Relaxed structures from a DFT study of C2H2 adsorbed on Rh(111) precovered with 3.0 CHC per nm²

They can include metastable forms and reference structures, such as a clean host or a free molecule. Learned potentials proposed many of the starting structures, and made any amorphous part.

A slab (C8H5Rh64), relaxed in rev-vdW-DF2 with the first 32 atoms held:
77
Lattice="10.7803 0 0 -5.3901 9.336 0 0 0 22.5" pbc="T T F"
Rh 0 1.556 6
Rh 2.695 1.556 6
Rh 5.39 1.556 6
Rh 8.085 1.556 6
Rh -1.347 3.89 6
Rh 1.347 3.89 6
Rh 4.043 3.89 6
Rh 6.738 3.89 6
Rh -2.695 6.224 6
Rh 0 6.224 6
Rh 2.695 6.224 6
Rh 5.39 6.224 6
Rh -4.043 8.558 6
Rh -1.348 8.558 6
Rh 1.348 8.558 6
Rh 4.043 8.558 6
Rh 1.347 0.778 8.2
Rh 4.043 0.778 8.2
Rh 6.738 0.778 8.2
Rh 9.433 0.778 8.2
Rh 0 3.112 8.2
Rh 2.695 3.112 8.2
Rh 5.39 3.112 8.2
Rh 8.085 3.112 8.2
Rh -1.347 5.446 8.2
Rh 1.347 5.446 8.2
Rh 4.043 5.446 8.2
Rh 6.738 5.446 8.2
Rh -2.695 7.78 8.2
Rh 0 7.78 8.2
Rh 2.695 7.78 8.2
Rh 5.39 7.78 8.2
Rh 2.687 0.011 10.346
Rh 6.738 2.33 10.336
Rh -0.004 4.676 10.338
Rh 4.045 6.993 10.338
Rh 5.394 -0.001 10.365
Rh -1.34 2.332 10.376
Rh 1.337 2.348 10.379
Rh 4.035 2.342 10.392
Rh 2.696 4.664 10.377
Rh 5.391 4.651 10.379
Rh 8.077 4.668 10.383
Rh -4.041 7 10.39
Rh -1.364 7.011 10.365
Rh 1.348 7.006 10.384
Rh 2.699 9.319 10.377
Rh 5.384 9.331 10.379
Rh 0.03 1.491 12.589
Rh 8.196 1.476 12.571
Rh 5.294 1.557 12.558
Rh 2.699 1.668 12.628
Rh -1.392 3.81 12.558
Rh 3.995 3.95 12.637
Rh 5.508 6.146 12.577
Rh -2.667 6.169 12.634
Rh 2.6 6.228 12.561
Rh -0.019 6.386 12.567
Rh -4.044 8.474 12.609
Rh 4.06 8.511 12.643
Rh -1.403 8.613 12.605
Rh 1.305 8.623 12.631
Rh 6.747 3.843 12.652
Rh 1.317 3.921 12.655
C 6.731 2.263 13.777
C -0.06 4.727 13.756
C 4.04 6.935 13.775
C 2.609 0.054 14.027
C 1.381 0.773 14.039
C 6.783 0.911 14.105
C -1.221 5.42 14.096
C 4.078 5.584 14.107
H 0.905 1.047 14.992
H -2.29 9.114 14.973
H 6.825 0.46 15.103
H 4.098 5.132 15.104
H -1.604 5.631 15.1

A slab (C8H5Rh64), relaxed in rev-vdW-DF2 with the first 32 atoms held:
77
Lattice="10.7803 0 0 -5.3901 9.336 0 0 0 22.5" pbc="T T F"
Rh 0 1.556 6
Rh 2.695 1.556 6
Rh 5.39 1.556 6
Rh 8.085 1.556 6
Rh -1.347 3.89 6
Rh 1.347 3.89 6
Rh 4.043 3.89 6
Rh 6.738 3.89 6
Rh -2.695 6.224 6
Rh 0 6.224 6
Rh 2.695 6.224 6
Rh 5.39 6.224 6
Rh -4.043 8.558 6
Rh -1.348 8.558 6
Rh 1.348 8.558 6
Rh 4.043 8.558 6
Rh 1.347 0.778 8.2
Rh 4.043 0.778 8.2
Rh 6.738 0.778 8.2
Rh 9.433 0.778 8.2
Rh 0 3.112 8.2
Rh 2.695 3.112 8.2
Rh 5.39 3.112 8.2
Rh 8.085 3.112 8.2
Rh -1.347 5.446 8.2
Rh 1.347 5.446 8.2
Rh 4.043 5.446 8.2
Rh 6.738 5.446 8.2
Rh -2.695 7.78 8.2
Rh 0 7.78 8.2
Rh 2.695 7.78 8.2
Rh 5.39 7.78 8.2
Rh -0.01 4.669 10.345
Rh 5.383 4.665 10.346
Rh 2.688 9.33 10.346
Rh 5.387 0.005 10.376
Rh 1.34 2.326 10.366
Rh 4.051 2.324 10.366
Rh 6.732 2.317 10.377
Rh 9.431 2.312 10.383
Rh 2.685 4.661 10.395
Rh 8.08 4.66 10.38
Rh -1.359 7.002 10.375
Rh 1.346 6.991 10.381
Rh 4.034 6.987 10.379
Rh 6.735 6.988 10.386
Rh -2.7 9.334 10.366
Rh 5.39 9.33 10.385
Rh -0.01 1.55 12.536
Rh -2.705 6.199 12.505
Rh 2.671 1.536 12.623
Rh 8.081 1.514 12.642
Rh 5.345 1.569 12.589
Rh -1.396 3.83 12.61
Rh 3.94 3.843 12.585
Rh 6.801 3.822 12.589
Rh 1.359 3.864 12.613
Rh -0.045 6.247 12.63
Rh 5.411 6.204 12.648
Rh 2.679 6.268 12.602
Rh -1.356 8.545 12.617
Rh 1.23 8.524 12.587
Rh 4.134 8.502 12.586
Rh -4.038 8.535 12.656
C 5.366 4.663 13.803
C 2.69 9.296 13.79
C -0.01 4.804 13.874
C 5.378 3.315 14.12
C 2.691 7.943 14.107
C 2.122 0.451 14.219
C -0.029 3.479 14.199
C -2.56 8.59 14.222
H 1.556 0.868 15.062
H 5.395 2.813 15.091
H -0.049 2.918 15.133
H 2.692 7.462 15.089
H -2.467 7.887 15.059

A slab (C8H5Rh64), relaxed in rev-vdW-DF2 with the first 32 atoms held:
77
Lattice="10.7803 0 0 -5.3901 9.336 0 0 0 22.5" pbc="T T F"
Rh 0 1.556 6
Rh 2.695 1.556 6
Rh 5.39 1.556 6
Rh 8.085 1.556 6
Rh -1.347 3.89 6
Rh 1.347 3.89 6
Rh 4.043 3.89 6
Rh 6.738 3.89 6
Rh -2.695 6.224 6
Rh 0 6.224 6
Rh 2.695 6.224 6
Rh 5.39 6.224 6
Rh -4.043 8.558 6
Rh -1.348 8.558 6
Rh 1.348 8.558 6
Rh 4.043 8.558 6
Rh 1.347 0.778 8.2
Rh 4.043 0.778 8.2
Rh 6.738 0.778 8.2
Rh 9.433 0.778 8.2
Rh 0 3.112 8.2
Rh 2.695 3.112 8.2
Rh 5.39 3.112 8.2
Rh 8.085 3.112 8.2
Rh -1.347 5.446 8.2
Rh 1.347 5.446 8.2
Rh 4.043 5.446 8.2
Rh 6.738 5.446 8.2
Rh -2.695 7.78 8.2
Rh 0 7.78 8.2
Rh 2.695 7.78 8.2
Rh 5.39 7.78 8.2
Rh -1.344 2.341 10.334
Rh 1.351 7 10.335
Rh -2.692 9.334 10.331
Rh 5.397 0.008 10.38
Rh 8.106 0.009 10.388
Rh 1.357 2.335 10.377
Rh 4.045 2.327 10.389
Rh 6.749 2.34 10.379
Rh -2.695 4.672 10.395
Rh 0.017 4.67 10.394
Rh 2.692 4.668 10.378
Rh 5.388 4.663 10.357
Rh -1.345 6.99 10.377
Rh 4.04 7.006 10.363
Rh 6.742 6.987 10.378
Rh -5.386 9.33 10.391
Rh 5.427 1.554 12.528
Rh 0.036 1.503 12.565
Rh 8.08 1.595 12.643
Rh 1.349 3.829 12.623
Rh 4.011 3.832 12.614
Rh 6.721 3.917 12.64
Rh -1.349 4.006 12.583
Rh 2.776 6.129 12.57
Rh 5.396 6.204 12.633
Rh -2.652 6.265 12.611
Rh -4.126 8.503 12.581
Rh -1.278 8.544 12.561
Rh 4.025 8.496 12.631
Rh 1.365 8.658 12.571
Rh 2.716 1.552 12.658
Rh 0.036 6.237 12.656
C -1.342 2.351 13.794
C 1.423 6.996 13.777
C -2.694 9.331 13.794
C -0.179 3.032 14.119
C 2.554 7.735 14.108
C -2.696 7.983 14.118
C 5.219 3.875 14.206
C 5.904 5.086 14.22
H 5.145 3.164 15.038
H 0.244 3.276 15.098
H 6.447 5.507 15.076
H -2.675 7.506 15.103
H 2.928 8.007 15.101

A slab (C8H5Rh64), relaxed in rev-vdW-DF2 with the first 32 atoms held:
77
Lattice="10.7803 0 0 -5.3901 9.336 0 0 0 22.5" pbc="T T F"
Rh 0 1.556 6
Rh 2.695 1.556 6
Rh 5.39 1.556 6
Rh 8.085 1.556 6
Rh -1.347 3.89 6
Rh 1.347 3.89 6
Rh 4.043 3.89 6
Rh 6.738 3.89 6
Rh -2.695 6.224 6
Rh 0 6.224 6
Rh 2.695 6.224 6
Rh 5.39 6.224 6
Rh -4.043 8.558 6
Rh -1.348 8.558 6
Rh 1.348 8.558 6
Rh 4.043 8.558 6
Rh 1.347 0.778 8.2
Rh 4.043 0.778 8.2
Rh 6.738 0.778 8.2
Rh 9.433 0.778 8.2
Rh 0 3.112 8.2
Rh 2.695 3.112 8.2
Rh 5.39 3.112 8.2
Rh 8.085 3.112 8.2
Rh -1.347 5.446 8.2
Rh 1.347 5.446 8.2
Rh 4.043 5.446 8.2
Rh 6.738 5.446 8.2
Rh -2.695 7.78 8.2
Rh 0 7.78 8.2
Rh 2.695 7.78 8.2
Rh 5.39 7.78 8.2
Rh 2.689 0.002 10.342
Rh 8.083 0 10.342
Rh 5.386 4.668 10.344
Rh 1.342 2.326 10.375
Rh 4.046 2.323 10.378
Rh 6.732 2.323 10.375
Rh 9.432 2.318 10.381
Rh -0.004 4.665 10.352
Rh 2.698 4.659 10.393
Rh 8.081 4.656 10.39
Rh -1.356 6.99 10.363
Rh 1.354 6.986 10.367
Rh 4.039 6.992 10.376
Rh 6.739 6.989 10.38
Rh -0.003 9.331 10.387
Rh 5.392 9.325 10.382
Rh 5.38 1.559 12.549
Rh -2.699 6.22 12.549
Rh 8.072 1.537 12.643
Rh -0.003 1.596 12.568
Rh 2.699 1.564 12.63
Rh 6.775 3.847 12.614
Rh -1.422 3.876 12.622
Rh 1.41 3.89 12.622
Rh 3.997 3.859 12.608
Rh -0.011 6.172 12.61
Rh 5.394 6.229 12.628
Rh 2.687 6.251 12.585
Rh -4.084 8.527 12.599
Rh -1.31 8.503 12.601
Rh 1.263 8.503 12.581
Rh 4.111 8.527 12.586
C 8.069 0.008 13.815
C 2.704 0.101 13.862
C 5.387 4.772 13.87
C -0.016 3.196 14.039
C 0.005 4.616 14.046
C 2.683 7.995 14.122
C 5.382 3.441 14.189
C -2.7 8.105 14.179
H -0.02 2.615 14.972
H 0.017 5.177 14.994
H 5.377 2.876 15.121
H -2.722 7.547 15.115
H 2.701 7.488 15.091
